Relaxed surfaces of TlLaW2O8 (I-4)

Miller indices refer to the conventional cell with roughly a = 5.5 Å, c = 12.2 Å. A slab's termination, or an adsorbate's site, needn't be the most stable one. Unless it was free, the lattice is the bulk crystal's, which may come from another functional.

A (112) slab (4 La, 32 O, 4 Tl and 8 W atoms), relaxed in r2SCAN with the first 21 atoms held:
48
Lattice="7.1876 0 0 0 7.8472 0 0 0 28.9915" pbc="T T F"
O 6.671 3.458 12.288
O 3.919 2.546 12.695
Tl 5.046 0 12.873
La 1.452 1.962 12.873
W 5.046 3.924 12.873
W 1.452 5.885 12.873
O 2.36 7.392 13.169
O 2.089 4.379 13.585
O 7.044 6.134 13.632
O 6.547 1.713 14.395
O 5.167 4.389 14.597
O 2.285 1.378 15.202
O 4.529 7.382 15.575
O 1.777 6.469 15.982
W 2.904 0 16.161
W 6.498 1.962 16.161
Tl 2.904 3.924 16.161
La 6.498 5.885 16.161
O 0.219 3.469 16.456
O 7.135 0.455 16.873
O 4.902 2.21 16.92
O 2.605 2.13 7.901
O 6.74 1.195 8.729
O 1.608 7.066 8.861
Tl 7.108 3.722 8.998
W 3.277 2.234 9.48
O 4.338 3.712 9.483
O 5.979 6.409 9.503
W 0.092 7.654 9.626
La 3.614 6.102 9.803
O 3.98 0.644 9.991
O 1.899 2.61 10.565
O 1.469 5.61 11.113
O 0.325 0.354 11.33
O 4.393 5.309 11.94
O 4.551 5.663 17.652
O 2.983 0.46 17.882
O 0.072 5.375 18.463
O 2.262 3.131 19.047
O 6.657 2.569 19.168
La 4.353 2.038 19.27
W 0.658 3.922 19.412
W 4.202 5.905 19.394
O 2.463 5.894 19.608
Tl 0.637 7.67 19.687
O 4.865 7.501 19.972
O 4.76 4.423 20.195
O 0.598 4.284 21.081

A (100) slab (4 La, 32 O, 4 Tl and 8 W atoms), relaxed in r2SCAN with the first 18 atoms held:
48
Lattice="5.5488 0 0 0 12.0444 0 0 0 26.5699" pbc="T T F"
O 4.078 4.98 11.252
Tl 2.774 0 11.898
La 0 3.011 11.898
W 2.774 6.022 11.898
W 0 9.033 11.898
O 1.471 4.98 12.543
O 4.308 9.956 12.787
O 0.89 8.111 13.139
O 3.42 7.064 13.201
O 4.904 1.042 13.369
O 1.885 2.089 13.431
O 4.015 3.934 13.782
O 1.303 11.003 14.027
W 0 0 14.672
W 2.774 3.011 14.672
Tl 0 6.022 14.672
La 2.774 9.033 14.672
O 4.246 11.003 15.317
O 4.824 0.679 7.941
O 3.391 3.767 8.107
O 1.883 1.252 8.407
O 1.403 10.664 8.469
Tl 5.128 5.482 8.807
W 0.223 11.933 9.125
W 2.484 2.723 9.189
La 2.831 9.223 9.479
O 1.062 3.689 9.8
O 4.516 10.719 9.792
O 2.156 7.02 10.54
O 0.471 0.92 10.605
O 3.492 2.34 10.614
O 4.761 8.009 10.676
O 1.345 9.943 11.124
O 1.43 3.92 15.445
O 3.562 1.987 15.894
O 0.618 0.998 16.03
O 2.303 6.943 15.965
O 4.831 8.362 15.956
O 3.807 4.697 16.778
O 1.712 9.712 16.769
La 5.492 3.2 17.091
W 2.551 5.911 17.445
W 0.29 8.745 17.381
Tl 3.196 11.504 17.763
O 1.371 4.642 18.101
O 0.892 7.274 18.163
O 4.932 9.789 18.463
O 3.499 6.701 18.629

A (101) slab (3 La, 24 O, 3 Tl and 6 W atoms), relaxed in r2SCAN with the first 22 atoms held:
36
Lattice="5.5488 0 0 -2.7744 6.6306 0 0 0 32.6321" pbc="T T F"
O -1.471 3.632 12.091
O 2.129 5.8 12.365
O 1.885 0.095 12.86
W 2.774 4.309 13.113
O 1.471 3.092 13.263
O 4.015 1.623 13.951
W 2.774 0.413 14.373
O 3.42 4.71 14.733
O 0.89 5.687 15.114
O 1.533 0.879 15.567
Tl 0 3.148 15.633
La 2.774 5.883 16.893
O 4.078 1.311 17.131
O 2.129 3.479 17.405
O -0.89 4.403 17.899
W 2.774 1.987 18.153
O 1.471 0.771 18.303
O 1.241 5.932 18.99
W 0 4.722 19.413
O 3.42 2.388 19.772
O 0.89 3.365 20.154
O -1.241 5.187 20.607
O 2.175 0.411 8.137
O 3.202 3.146 8.11
Tl -0.152 4.519 8.398
W 2.731 1.769 9.11
O 4.14 1.219 10.067
O 1.412 2.288 10.224
La -0.04 1.551 11.932
Tl -0.008 0.801 20.745
La 2.776 3.561 21.827
O 1.229 5.285 22.2
O 2.409 1.179 22.499
W -0.078 6.12 23.156
O -1.497 5.01 23.263
O 0.529 6.307 24.737

A (123) slab (5 La, 40 O, 5 Tl and 10 W atoms), relaxed in r2SCAN with the first 27 atoms held:
60
Lattice="7.1876 0 0 -2.1419 12.2213 0 0 0 28.0512" pbc="T T F"
O 3.523 8.257 11.788
O 5.86 1.139 12.042
La 6.498 3.658 12.077
O 4.031 3.144 12.406
O -1.236 11.657 12.468
W 2.904 1.769 12.605
O -0.74 8.151 12.656
O 1.279 2.374 13.044
W 4.356 12.1 13.132
O 0.641 5.52 13.181
O 3.447 10.57 13.253
Tl 0.762 10.211 13.66
O 3.523 0.699 13.899
O 3.719 5.802 14.153
La 4.356 8.321 14.188
O 1.889 7.807 14.517
O 5.951 4.099 14.579
W 0.762 6.432 14.716
O 6.448 0.593 14.766
W 4.356 4.542 15.243
O -0.863 7.038 15.155
O -1.501 10.184 15.292
O 3.447 3.012 15.364
Tl 0.762 2.653 15.771
O 1.381 5.363 16.009
La 4.356 0.763 16.299
O 1.577 10.465 16.263
O 0.564 2.907 7.252
O 1.325 0.502 8.622
W 1.274 2.322 8.7
O 2.923 2.965 8.847
O 3.075 8.44 8.971
Tl 4.781 1.221 9.258
Tl 3.249 5.866 9.705
O -1.123 8.544 9.878
O 0.23 2.893 10.09
La -0.713 11.01 10.176
O 4.134 10.746 10.309
W 3.014 9.332 10.459
O 1.174 7.105 10.716
O 1.376 10.075 10.666
O 5.821 5.752 10.982
O 2.825 0.872 11.068
W -0.519 7.355 11.06
O 1.943 0.341 16.628
O 3.786 8.552 16.626
W -1.379 11.19 16.78
O 4.34 5.261 16.883
O 4.202 11.82 17.226
W 2.275 9.201 17.354
O 5.103 2.565 17.694
O 1.302 7.692 17.778
O -0.835 10.125 18.061
La 2.039 5.502 18.219
Tl 5.74 7.709 18.309
O -0.227 4.767 18.623
O 2.707 9.892 18.859
W 5.431 3.807 18.971
O 3.917 4.73 19.419
O 5.808 2.912 20.369
